Relaxed structures from a DFT study of the reaction SiH2* → SiH* + H* (further dissociation; following SiH4 → SiH3* + H* and then SiH3* → SiH2* + H*; the grafted Si is bonded to four Mo of the surface) on bare Mo(110)

They can include metastable forms and reference structures, such as a clean host or a free molecule. Learned potentials proposed many of the starting structures, and made any amorphous part.

A slab (H4Mo64Si), relaxed in r2SCAN+rVV10 with the first 32 atoms held:
69
Lattice="10.8912 0 0 -3.6304 10.2683 0 0 0 22.5" pbc="T T F"
Mo 0.908 1.284 6
Mo 3.63 1.284 6
Mo 6.353 1.284 6
Mo 9.076 1.284 6
Mo 0 3.851 6
Mo 2.723 3.851 6
Mo 5.446 3.851 6
Mo 8.168 3.851 6
Mo -0.908 6.418 6
Mo 1.815 6.418 6
Mo 4.538 6.418 6
Mo 7.261 6.418 6
Mo -1.815 8.985 6
Mo 0.908 8.985 6
Mo 3.63 8.985 6
Mo 6.353 8.985 6
Mo 0 0 8.223
Mo 2.723 0 8.223
Mo 5.446 0 8.223
Mo 8.168 0 8.223
Mo -0.908 2.567 8.223
Mo 1.815 2.567 8.223
Mo 4.538 2.567 8.223
Mo 7.261 2.567 8.223
Mo -1.815 5.134 8.223
Mo 0.908 5.134 8.223
Mo 3.63 5.134 8.223
Mo 6.353 5.134 8.223
Mo -2.723 7.701 8.223
Mo 0 7.701 8.223
Mo 2.723 7.701 8.223
Mo 5.446 7.701 8.223
Mo 0.904 1.28 10.44
Mo 6.35 1.28 10.442
Mo 8.187 3.876 10.419
Mo 4.537 6.426 10.442
Mo -1.828 8.988 10.45
Mo 0.89 8.956 10.418
Mo 3.629 1.28 10.457
Mo 9.076 1.289 10.464
Mo 0.01 3.84 10.452
Mo 2.736 3.838 10.464
Mo 5.45 3.849 10.461
Mo -0.91 6.425 10.454
Mo 1.818 6.411 10.459
Mo 7.254 6.43 10.452
Mo 3.634 8.984 10.455
Mo 6.34 8.996 10.463
Mo 2.727 0.008 12.584
Mo 10.877 0.023 12.579
Mo -0.853 2.561 12.6
Mo 1.831 2.584 12.613
Mo 7.309 2.635 12.624
Mo 0.903 5.138 12.606
Mo 3.662 5.101 12.613
Mo 6.323 5.149 12.588
Mo 9.045 5.159 12.584
Mo -0.04 7.72 12.58
Mo 2.735 7.672 12.616
Mo 5.405 7.708 12.585
Mo 8.158 7.695 12.592
Mo 1.775 10.215 12.579
Mo 8.139 0.006 12.669
Mo 4.596 2.528 12.712
H 3.259 3.474 13.745
H 8.729 3.498 13.696
H 1.243 6.79 13.684
Si 6.319 1.279 14.419
H 6.406 1.27 15.91

A slab (H4Mo64Si), relaxed in r2SCAN+rVV10 with the first 32 atoms held:
69
Lattice="10.8912 0 0 -3.6304 10.2683 0 0 0 22.5" pbc="T T F"
Mo 0.908 1.284 6
Mo 3.63 1.284 6
Mo 6.353 1.284 6
Mo 9.076 1.284 6
Mo 0 3.851 6
Mo 2.723 3.851 6
Mo 5.446 3.851 6
Mo 8.168 3.851 6
Mo -0.908 6.418 6
Mo 1.815 6.418 6
Mo 4.538 6.418 6
Mo 7.261 6.418 6
Mo -1.815 8.985 6
Mo 0.908 8.985 6
Mo 3.63 8.985 6
Mo 6.353 8.985 6
Mo 0 0 8.223
Mo 2.723 0 8.223
Mo 5.446 0 8.223
Mo 8.168 0 8.223
Mo -0.908 2.567 8.223
Mo 1.815 2.567 8.223
Mo 4.538 2.567 8.223
Mo 7.261 2.567 8.223
Mo -1.815 5.134 8.223
Mo 0.908 5.134 8.223
Mo 3.63 5.134 8.223
Mo 6.353 5.134 8.223
Mo -2.723 7.701 8.223
Mo 0 7.701 8.223
Mo 2.723 7.701 8.223
Mo 5.446 7.701 8.223
Mo 0.901 1.282 10.435
Mo 6.356 1.284 10.433
Mo 8.186 3.879 10.42
Mo -0.908 6.417 10.443
Mo 4.536 6.425 10.44
Mo 0.892 8.957 10.421
Mo 3.626 1.279 10.463
Mo 9.08 1.288 10.461
Mo 0.009 3.848 10.461
Mo 2.736 3.839 10.465
Mo 5.449 3.848 10.464
Mo 1.82 6.41 10.456
Mo 7.256 6.427 10.454
Mo -1.825 8.988 10.46
Mo 3.627 8.985 10.463
Mo 6.34 8.997 10.462
Mo 2.691 0.022 12.595
Mo 10.867 0.022 12.585
Mo -0.861 2.553 12.599
Mo 1.838 2.559 12.615
Mo 7.295 2.617 12.621
Mo 3.635 5.119 12.617
Mo 0.884 5.162 12.585
Mo 6.315 5.153 12.584
Mo 9.063 5.155 12.586
Mo 0.001 7.682 12.583
Mo 2.762 7.666 12.593
Mo 5.423 7.711 12.588
Mo 8.154 7.702 12.586
Mo 1.782 10.223 12.619
Mo 8.14 0.007 12.681
Mo 4.592 2.543 12.701
H 3.242 3.49 13.736
H 8.705 3.506 13.679
H 0.382 9.32 13.672
Si 6.355 1.284 14.439
H 6.369 1.275 15.932

A slab (H4Mo64Si), relaxed in r2SCAN+rVV10 with the first 32 atoms held:
69
Lattice="10.8912 0 0 -3.6304 10.2683 0 0 0 22.5" pbc="T T F"
Mo 0.908 1.284 6
Mo 3.63 1.284 6
Mo 6.353 1.284 6
Mo 9.076 1.284 6
Mo 0 3.851 6
Mo 2.723 3.851 6
Mo 5.446 3.851 6
Mo 8.168 3.851 6
Mo -0.908 6.418 6
Mo 1.815 6.418 6
Mo 4.538 6.418 6
Mo 7.261 6.418 6
Mo -1.815 8.985 6
Mo 0.908 8.985 6
Mo 3.63 8.985 6
Mo 6.353 8.985 6
Mo 0 0 8.223
Mo 2.723 0 8.223
Mo 5.446 0 8.223
Mo 8.168 0 8.223
Mo -0.908 2.567 8.223
Mo 1.815 2.567 8.223
Mo 4.538 2.567 8.223
Mo 7.261 2.567 8.223
Mo -1.815 5.134 8.223
Mo 0.908 5.134 8.223
Mo 3.63 5.134 8.223
Mo 6.353 5.134 8.223
Mo -2.723 7.701 8.223
Mo 0 7.701 8.223
Mo 2.723 7.701 8.223
Mo 5.446 7.701 8.223
Mo 0.901 1.281 10.438
Mo 6.347 1.288 10.435
Mo 8.188 3.875 10.42
Mo -0.918 6.425 10.444
Mo 4.538 6.424 10.439
Mo 0.89 8.957 10.42
Mo 3.631 1.281 10.462
Mo 9.076 1.287 10.462
Mo 0.006 3.848 10.459
Mo 2.736 3.84 10.464
Mo 5.448 3.852 10.462
Mo 1.819 6.413 10.46
Mo 7.255 6.429 10.455
Mo -1.827 8.989 10.456
Mo 3.627 8.983 10.462
Mo 6.34 8.994 10.464
Mo 2.69 0.032 12.579
Mo 10.867 0.027 12.584
Mo -0.866 2.557 12.602
Mo 1.827 2.578 12.617
Mo 7.293 2.622 12.622
Mo 3.625 5.12 12.619
Mo 0.885 5.15 12.578
Mo 6.31 5.154 12.579
Mo 9.056 5.16 12.586
Mo -0.03 7.709 12.587
Mo 2.747 7.665 12.603
Mo 5.412 7.717 12.584
Mo 8.167 7.7 12.595
Mo 1.774 10.22 12.62
Mo 8.149 0.015 12.665
Mo 4.583 2.535 12.711
H 3.24 3.483 13.746
H 8.704 3.503 13.684
H 1.413 8.597 13.683
Si 6.295 1.325 14.438
H 6.364 1.261 15.928
